Relaxed surfaces of Mg3V2O8 (Cmce)

Miller indices refer to the conventional cell with roughly a = 6.0 Å, b = 11.4 Å, c = 8.3 Å. A slab's termination, or an adsorbate's site, needn't be the most stable one. Unless it was free, the lattice is the bulk crystal's, which may come from another functional.

A (110) slab with OH added as an adsorbate (1 H, 12 Mg, 33 O and 8 V atoms, net moment 1 μB), relaxed in r2SCAN with the first 38 atoms held:
54
Lattice="6.4646 0 0 0 8.2921 0 0 0 26.256" pbc="T T F"
O 0.106 3.858 5.916
O 4.746 2.074 6.685
V 6.07 3.018 7.17
O 2.641 4.397 7.247
Mg 2.993 2.501 7.363
O 1.054 1.896 7.759
O 0.807 6.398 7.937
Mg 0.679 0.02 8.127
O 5.492 4.134 8.424
V 2.035 5.263 8.513
Mg 5.313 6.115 8.52
O 5.245 8.212 8.665
O 3.37 1.855 9.241
O 3.395 6.108 9.174
O 1.404 4.163 9.68
V 4.654 0.954 9.898
Mg 1.508 2.111 9.904
O 1.239 0.029 10.043
O 5.915 2.064 10.507
Mg 5.904 4.114 10.458
O 5.886 6.175 10.578
Mg 3.826 6.205 11.142
O 4.072 0.003 11.162
O 3.956 4.116 11.295
V 0.641 7.291 11.254
O 1.956 2.277 11.863
O 1.962 6.423 11.893
V 3.277 3.145 12.502
O 6.427 8.262 12.461
Mg 0.092 2.059 12.614
O 6.311 4.149 12.594
O 4.496 2.029 13.178
O 4.468 6.21 13.249
Mg 4.478 8.26 13.298
O 2.679 4.175 13.713
V 5.729 5.1 13.858
Mg 2.41 6.257 13.852
O 2.514 0.017 14.076
O 0.504 1.89 14.639
O 0.542 5.988 14.57
O 5.065 4.109 15.092
Mg 5.041 2.072 15.179
O 4.914 0.056 15.34
V 1.872 1.038 15.277
O 3.105 2.163 15.784
Mg 3.006 4.132 15.767
O 3.12 6.158 15.784
V 4.294 7.246 16.505
O 1.432 0.032 16.558
Mg 1.011 6.337 16.556
O 1.6 4.547 17.06
O 5.564 6.437 17.189
H 1.11 3.923 17.59
O 3.542 8.051 17.854

A (110) slab (12 Mg, 32 O and 8 V atoms), relaxed in HSE06+D4 with the first 38 atoms held:
52
Lattice="6.4646 0 0 0 8.2921 0 0 0 26.256" pbc="T T F"
O 0.106 3.858 5.916
O 4.746 2.074 6.685
V 6.07 3.018 7.17
O 2.641 4.397 7.247
Mg 2.993 2.501 7.363
O 1.054 1.896 7.759
O 0.807 6.398 7.937
Mg 0.679 0.02 8.127
O 5.492 4.134 8.424
V 2.035 5.263 8.513
Mg 5.313 6.115 8.52
O 5.245 8.212 8.665
O 3.37 1.855 9.241
O 3.395 6.108 9.174
O 1.404 4.163 9.68
V 4.654 0.954 9.898
Mg 1.508 2.111 9.904
O 1.239 0.029 10.043
O 5.915 2.064 10.507
Mg 5.904 4.114 10.458
O 5.886 6.175 10.578
Mg 3.826 6.205 11.142
O 4.072 0.003 11.162
O 3.956 4.116 11.295
V 0.641 7.291 11.254
O 1.956 2.277 11.863
O 1.962 6.423 11.893
V 3.277 3.145 12.502
O 6.427 8.262 12.461
Mg 0.092 2.059 12.614
O 6.311 4.149 12.594
O 4.496 2.029 13.178
O 4.468 6.21 13.249
Mg 4.478 8.26 13.298
O 2.679 4.175 13.713
V 5.729 5.1 13.858
Mg 2.41 6.257 13.852
O 2.514 0.017 14.076
O 0.543 5.987 14.502
O 0.525 1.946 14.574
O 5.14 4.07 15.072
V 1.883 1.115 15.223
Mg 5.065 1.966 15.213
O 4.881 8.283 15.323
Mg 3.243 4.165 15.614
O 3.102 2.251 15.788
O 2.871 6.041 15.981
Mg 0.93 6.651 16.367
O 1.292 0.252 16.478
V 4.315 7.165 16.562
O 5.637 6.234 17.03
O 3.822 7.983 17.811

A (110) slab with OH added as an adsorbate (1 H, 12 Mg, 33 O and 8 V atoms, net moment 1 μB), relaxed in HSE06+D4 with the first 38 atoms held:
54
Lattice="6.4646 0 0 0 8.2921 0 0 0 26.256" pbc="T T F"
O 0.106 3.858 5.916
O 4.746 2.074 6.685
V 6.07 3.018 7.17
O 2.641 4.397 7.247
Mg 2.993 2.501 7.363
O 1.054 1.896 7.759
O 0.807 6.398 7.937
Mg 0.679 0.02 8.127
O 5.492 4.134 8.424
V 2.035 5.263 8.513
Mg 5.313 6.115 8.52
O 5.245 8.212 8.665
O 3.37 1.855 9.241
O 3.395 6.108 9.174
O 1.404 4.163 9.68
V 4.654 0.954 9.898
Mg 1.508 2.111 9.904
O 1.239 0.029 10.043
O 5.915 2.064 10.507
Mg 5.904 4.114 10.458
O 5.886 6.175 10.578
Mg 3.826 6.205 11.142
O 4.072 0.003 11.162
O 3.956 4.116 11.295
V 0.641 7.291 11.254
O 1.956 2.277 11.863
O 1.962 6.423 11.893
V 3.277 3.145 12.502
O 6.427 8.262 12.461
Mg 0.092 2.059 12.614
O 6.311 4.149 12.594
O 4.496 2.029 13.178
O 4.468 6.21 13.249
Mg 4.478 8.26 13.298
O 2.679 4.175 13.713
V 5.729 5.1 13.858
Mg 2.41 6.257 13.852
O 2.514 0.017 14.076
O 0.498 1.88 14.627
O 0.538 5.976 14.555
O 5.07 4.115 15.073
Mg 5.036 2.074 15.161
O 4.908 0.049 15.338
V 1.863 1.033 15.258
O 3.097 2.154 15.767
Mg 2.996 4.122 15.751
O 3.133 6.168 15.787
O 1.418 0.039 16.508
Mg 1.022 6.351 16.523
V 4.312 7.241 16.483
O 1.604 4.567 17.042
O 5.566 6.428 17.136
H 1.09 3.947 17.551
O 3.659 8.038 17.905
